Relaxed structures from a DFT study of Mg in place of Ga at the 180° domain wall on (10-10) in wurtzite GaN

They can include metastable forms and reference structures, such as a clean host or a free molecule. Learned potentials proposed many of the starting structures, and made any amorphous part.

The defect with the wall at one place (Ga107MgN108, charge -1), relaxed in r2SCAN+rVV10:
216
Lattice="10.3488 0 0 0 9.5308 0 0.0003 1.5883 24.8542" pbc="T T T"
N 2.858 2.294 0.971
Ga 4.837 2.294 0.983
N 8.031 2.294 0.969
Ga 10.011 2.294 0.981
N 2.858 5.472 0.971
Ga 4.837 5.472 0.983
N 8.031 5.472 0.97
Ga 10.012 5.473 0.981
N 2.858 8.648 0.971
Ga 4.837 8.649 0.983
N 8.032 8.649 0.97
Ga 10.012 8.649 0.982
N 0.289 0.706 1.864
Ga 2.23 0.706 1.854
N 5.464 0.706 1.867
Ga 7.405 0.706 1.853
N 0.29 3.883 1.86
Ga 2.231 3.883 1.852
N 5.464 3.883 1.865
Ga 7.404 3.883 1.851
N 0.289 7.06 1.864
Ga 2.23 7.06 1.854
N 5.464 7.06 1.867
Ga 7.405 7.06 1.853
N 2.865 0.706 3.693
Ga 4.811 0.706 3.708
N 8.04 0.706 3.692
Ga 9.986 0.707 3.705
N 2.865 3.883 3.69
Ga 4.811 3.883 3.706
N 8.039 3.883 3.689
Ga 9.985 3.883 3.699
N 2.865 7.06 3.693
Ga 4.811 7.06 3.708
N 8.039 7.06 3.692
Ga 9.986 7.06 3.705
N 0.279 2.298 4.601
Ga 2.229 2.296 4.612
N 5.453 2.295 4.61
Ga 7.403 2.295 4.612
N 0.279 5.468 4.602
Ga 2.228 5.471 4.612
N 5.453 5.471 4.61
Ga 7.403 5.471 4.612
N 0.279 8.649 4.605
Ga 2.229 8.649 4.615
N 5.453 8.649 4.611
Ga 7.404 8.649 4.614
N 2.866 2.296 6.44
N 8.038 2.297 6.439
Ga 9.988 2.299 6.445
N 2.866 5.47 6.44
N 8.038 5.47 6.439
Ga 9.988 5.468 6.445
N 2.865 8.649 6.444
N 8.041 8.649 6.441
Ga 4.814 2.295 6.453
Ga 4.814 5.472 6.453
Ga 4.814 8.649 6.455
Ga 9.993 8.649 6.452
N 0.278 0.717 7.338
N 0.278 7.049 7.338
Ga 2.224 0.709 7.367
N 5.455 0.707 7.358
Ga 7.405 0.707 7.367
N 0.278 3.883 7.357
Ga 2.227 3.883 7.366
N 5.452 3.883 7.362
Ga 7.402 3.883 7.367
Ga 2.224 7.058 7.367
N 5.455 7.059 7.358
Ga 7.405 7.06 7.367
N 2.873 0.715 9.189
Ga 4.816 0.707 9.204
N 8.04 0.707 9.19
Ga 9.999 0.695 9.196
N 2.866 3.883 9.194
Ga 4.816 3.883 9.208
N 8.041 3.883 9.193
Ga 9.993 3.883 9.208
N 2.873 7.052 9.189
Ga 4.816 7.059 9.204
N 8.04 7.059 9.19
Ga 9.999 7.072 9.196
N 0.306 8.649 10.025
N 0.275 2.295 10.111
Ga 2.22 2.293 10.111
N 5.456 2.296 10.116
Ga 7.404 2.292 10.111
N 0.275 5.472 10.111
Ga 2.22 5.473 10.111
N 5.456 5.471 10.116
Ga 7.404 5.475 10.111
Ga 2.212 8.649 10.097
N 5.441 8.649 10.108
Ga 7.397 8.649 10.122
N 2.88 2.3 11.94
N 8.045 2.295 11.945
N 2.88 5.466 11.94
N 8.045 5.471 11.945
N 2.869 8.649 11.941
N 7.976 8.649 11.94
Ga 4.813 2.296 11.964
Ga 9.994 2.287 11.975
Ga 4.813 5.471 11.964
Ga 9.994 5.48 11.975
Ga 4.811 8.649 11.963
Mg 10.002 8.649 11.96
N 0.261 3.883 12.842
Ga 2.235 3.883 12.824
N 5.446 3.883 12.845
Ga 7.426 3.883 12.827
Ga 2.228 7.055 12.832
Ga 7.419 7.074 12.822
Ga 2.228 10.243 12.832
Ga 7.419 10.224 12.822
N 0.292 6.992 12.887
N 5.426 7.054 12.85
N 5.427 10.243 12.85
N 0.292 10.305 12.887
Ga 0.334 3.883 14.778
N 2.318 3.883 14.776
Ga 5.517 3.883 14.782
N 7.496 3.883 14.777
Ga 0.346 7.047 14.782
N 2.338 7.064 14.792
Ga 5.511 7.059 14.782
N 7.49 7.058 14.778
N 2.338 10.233 14.792
Ga 5.511 10.239 14.782
N 7.49 10.239 14.778
Ga 0.346 10.251 14.782
Ga 8.129 8.649 15.643
Ga 2.947 2.295 15.652
N 4.891 2.299 15.68
Ga 8.125 2.293 15.65
N 10.062 2.303 15.694
Ga 2.947 5.471 15.652
N 4.891 5.468 15.68
Ga 8.125 5.474 15.65
N 10.062 5.464 15.694
Ga 2.955 8.649 15.658
N 4.897 8.649 15.681
N 10.069 8.649 15.679
Ga 0.367 2.298 17.512
N 2.315 2.297 17.509
Ga 5.542 2.295 17.507
N 7.487 2.295 17.505
Ga 0.367 5.468 17.512
N 2.315 5.47 17.509
Ga 5.542 5.471 17.507
N 7.487 5.471 17.506
Ga 0.368 8.649 17.502
N 2.315 8.649 17.512
Ga 5.547 8.649 17.506
N 7.492 8.649 17.503
Ga 2.951 3.883 18.414
N 4.901 3.883 18.426
Ga 8.126 3.883 18.411
N 10.075 3.883 18.434
Ga 2.95 7.06 18.412
N 4.901 7.06 18.423
Ga 8.127 7.06 18.409
N 10.076 7.06 18.426
Ga 2.95 10.237 18.412
N 4.901 10.237 18.423
Ga 8.127 10.237 18.409
N 10.076 10.237 18.426
Ga 0.364 3.883 20.26
N 2.314 3.883 20.259
Ga 5.538 3.883 20.255
N 7.488 3.883 20.256
Ga 0.364 7.06 20.255
N 2.314 7.059 20.257
Ga 5.538 7.06 20.253
N 7.488 7.06 20.254
Ga 0.364 10.237 20.255
N 2.314 10.238 20.257
Ga 5.538 10.237 20.253
N 7.488 10.237 20.254
Ga 2.955 2.294 21.161
N 4.902 2.294 21.173
Ga 8.13 2.294 21.159
N 10.076 2.293 21.175
Ga 2.955 5.472 21.161
N 4.902 5.472 21.173
Ga 8.13 5.472 21.159
N 10.076 5.473 21.175
Ga 2.955 8.649 21.159
N 4.902 8.649 21.172
Ga 8.13 8.649 21.158
N 10.076 8.649 21.174
Ga 0.362 2.294 23.014
N 2.303 2.294 23
Ga 5.536 2.294 23.014
N 7.477 2.294 22.998
Ga 0.361 5.472 23.015
N 2.303 5.472 23.001
Ga 5.536 5.472 23.014
N 7.477 5.472 22.998
Ga 0.362 8.649 23.013
N 2.303 8.649 22.999
Ga 5.536 8.649 23.013
N 7.477 8.649 22.998
Ga 2.929 3.883 23.884
N 4.909 3.883 23.894
Ga 8.103 3.883 23.883
N 10.083 3.883 23.893
Ga 2.929 7.06 23.884
N 4.909 7.06 23.894
Ga 8.103 7.06 23.883
N 10.083 7.061 23.893
Ga 2.929 10.237 23.884
N 4.909 10.237 23.895
Ga 8.103 10.237 23.883
N 10.083 10.236 23.895

The defect with the wall at one place (Ga107MgN108, charge -1), relaxed in r2SCAN+rVV10:
216
Lattice="10.3488 0 0 0 9.5308 0 0.0003 1.5883 24.8542" pbc="T T T"
N 2.857 2.294 0.971
Ga 4.836 2.295 0.982
N 8.031 2.294 0.97
Ga 10.011 2.294 0.981
N 2.857 5.472 0.971
Ga 4.836 5.472 0.982
N 8.031 5.472 0.97
Ga 10.01 5.473 0.981
N 2.857 8.649 0.971
Ga 4.837 8.649 0.983
N 8.031 8.649 0.971
Ga 10.011 8.649 0.983
N 0.289 0.706 1.864
Ga 2.23 0.706 1.854
N 5.464 0.706 1.866
Ga 7.405 0.706 1.854
N 0.29 3.883 1.86
Ga 2.231 3.883 1.852
N 5.463 3.883 1.864
Ga 7.404 3.883 1.852
N 0.289 7.06 1.864
Ga 2.231 7.06 1.854
N 5.464 7.06 1.866
Ga 7.405 7.06 1.854
N 2.867 0.706 3.693
Ga 4.812 0.706 3.707
N 8.041 0.706 3.692
Ga 9.987 0.707 3.705
N 2.867 3.883 3.691
Ga 4.812 3.883 3.706
N 8.04 3.883 3.69
Ga 9.986 3.883 3.699
N 2.867 7.06 3.693
Ga 4.812 7.06 3.708
N 8.041 7.06 3.692
Ga 9.987 7.06 3.706
N 0.281 2.298 4.601
Ga 2.231 2.296 4.613
N 5.455 2.295 4.609
Ga 7.405 2.295 4.613
N 0.281 5.468 4.602
Ga 2.231 5.471 4.613
N 5.455 5.471 4.609
Ga 7.405 5.471 4.613
N 0.281 8.649 4.605
Ga 2.231 8.649 4.616
N 5.456 8.649 4.611
Ga 7.407 8.649 4.615
N 2.87 2.296 6.441
N 8.042 2.297 6.44
Ga 9.992 2.299 6.445
N 2.87 5.47 6.441
N 8.042 5.47 6.44
Ga 9.991 5.467 6.445
N 2.869 8.649 6.444
N 8.045 8.649 6.442
Ga 4.818 2.295 6.453
Ga 4.818 5.472 6.453
Ga 4.818 8.649 6.455
Ga 9.996 8.649 6.452
N 0.282 0.717 7.338
N 0.282 7.049 7.338
Ga 2.228 0.708 7.369
N 5.459 0.707 7.358
Ga 7.41 0.706 7.369
N 0.283 3.883 7.358
Ga 2.232 3.883 7.368
N 5.457 3.883 7.362
Ga 7.407 3.883 7.369
Ga 2.228 7.058 7.369
N 5.459 7.059 7.358
Ga 7.41 7.06 7.369
N 2.879 0.714 9.19
Ga 4.821 0.708 9.202
N 8.045 0.707 9.191
Ga 10.004 0.694 9.195
N 2.872 3.883 9.194
Ga 4.821 3.883 9.206
N 8.047 3.883 9.194
Ga 9.997 3.883 9.206
N 2.879 7.052 9.19
Ga 4.82 7.059 9.202
N 8.045 7.06 9.191
Ga 10.003 7.072 9.194
N 0.313 8.649 10.023
N 0.282 2.295 10.111
Ga 2.23 2.293 10.117
N 5.464 2.296 10.114
Ga 7.415 2.291 10.118
N 0.282 5.472 10.111
Ga 2.23 5.473 10.117
N 5.464 5.471 10.114
Ga 7.415 5.475 10.118
Ga 2.221 8.649 10.106
N 5.446 8.649 10.105
Ga 7.406 8.649 10.131
N 2.879 2.301 11.946
N 2.879 5.466 11.946
N 2.867 8.649 11.95
N 7.97 8.649 11.949
Ga 4.821 2.296 11.955
N 8.044 2.295 11.951
Ga 10.004 2.285 11.967
Ga 4.821 5.471 11.955
N 8.044 5.471 11.951
Ga 10.004 5.481 11.967
Ga 4.821 8.649 11.954
Mg 10.011 8.649 11.95
N 0.279 3.883 12.87
Ga 2.22 3.883 12.854
N 5.46 3.883 12.872
Ga 7.408 3.883 12.856
N 0.311 6.992 12.915
Ga 2.215 7.053 12.864
N 5.443 7.053 12.875
Ga 7.4 7.074 12.851
Ga 2.215 10.245 12.864
N 5.443 10.244 12.875
Ga 7.4 10.223 12.851
N 0.311 10.306 12.915
N 2.874 3.883 14.701
Ga 4.816 3.883 14.71
N 8.054 3.883 14.7
Ga 9.998 3.883 14.71
N 2.883 7.059 14.712
Ga 4.817 7.059 14.712
N 8.052 7.057 14.702
Ga 10.002 7.051 14.702
N 2.883 10.238 14.712
Ga 4.817 10.238 14.712
N 8.052 10.24 14.702
Ga 10.002 10.247 14.702
N 0.263 2.303 15.621
Ga 2.239 2.294 15.581
N 5.446 2.297 15.598
Ga 7.426 2.294 15.578
N 0.263 5.463 15.621
Ga 2.239 5.473 15.581
N 5.446 5.469 15.599
Ga 7.426 5.473 15.578
N 0.265 8.649 15.603
Ga 2.243 8.649 15.579
N 5.451 8.649 15.596
Ga 7.432 8.649 15.576
Ga 0.337 2.299 17.544
N 2.319 2.296 17.536
Ga 5.513 2.296 17.532
N 7.492 2.296 17.531
Ga 0.337 5.468 17.544
N 2.319 5.471 17.536
Ga 5.513 5.471 17.532
N 7.492 5.471 17.532
Ga 0.335 8.649 17.532
N 2.316 8.649 17.534
Ga 5.515 8.649 17.529
N 7.494 8.649 17.531
Ga 2.946 3.883 18.405
N 4.887 3.883 18.428
Ga 8.12 3.883 18.404
N 10.059 3.883 18.442
Ga 2.945 7.061 18.402
N 4.887 7.061 18.426
Ga 8.121 7.06 18.401
N 10.061 7.06 18.432
Ga 2.946 10.236 18.402
N 4.887 10.236 18.425
Ga 8.121 10.237 18.401
N 10.061 10.237 18.432
Ga 0.363 3.883 20.268
N 2.31 3.883 20.258
Ga 5.537 3.883 20.26
N 7.483 3.883 20.256
Ga 0.363 7.061 20.262
N 2.31 7.06 20.256
Ga 5.537 7.06 20.258
N 7.484 7.06 20.254
Ga 0.363 10.236 20.261
N 2.31 10.237 20.255
Ga 5.537 10.237 20.258
N 7.484 10.237 20.254
Ga 2.95 2.294 21.158
N 4.897 2.294 21.172
Ga 8.124 2.294 21.157
N 10.071 2.293 21.176
Ga 2.95 5.472 21.158
N 4.897 5.472 21.172
Ga 8.125 5.472 21.157
N 10.071 5.473 21.176
Ga 2.95 8.649 21.157
N 4.897 8.649 21.172
Ga 8.124 8.649 21.156
N 10.071 8.649 21.175
Ga 0.359 2.294 23.016
N 2.3 2.294 23
Ga 5.534 2.294 23.014
N 7.474 2.294 22.999
Ga 0.359 5.472 23.016
N 2.3 5.472 23
Ga 5.534 5.472 23.014
N 7.474 5.472 22.999
Ga 0.359 8.649 23.015
N 2.3 8.649 22.999
Ga 5.534 8.649 23.013
N 7.474 8.649 22.998
Ga 2.926 3.883 23.884
N 4.906 3.883 23.893
Ga 8.101 3.883 23.883
N 10.08 3.883 23.893
Ga 2.927 7.061 23.884
N 4.906 7.06 23.894
Ga 8.101 7.061 23.883
N 10.08 7.061 23.894
Ga 2.927 10.237 23.884
N 4.906 10.237 23.894
Ga 8.101 10.237 23.883
N 10.08 10.236 23.895
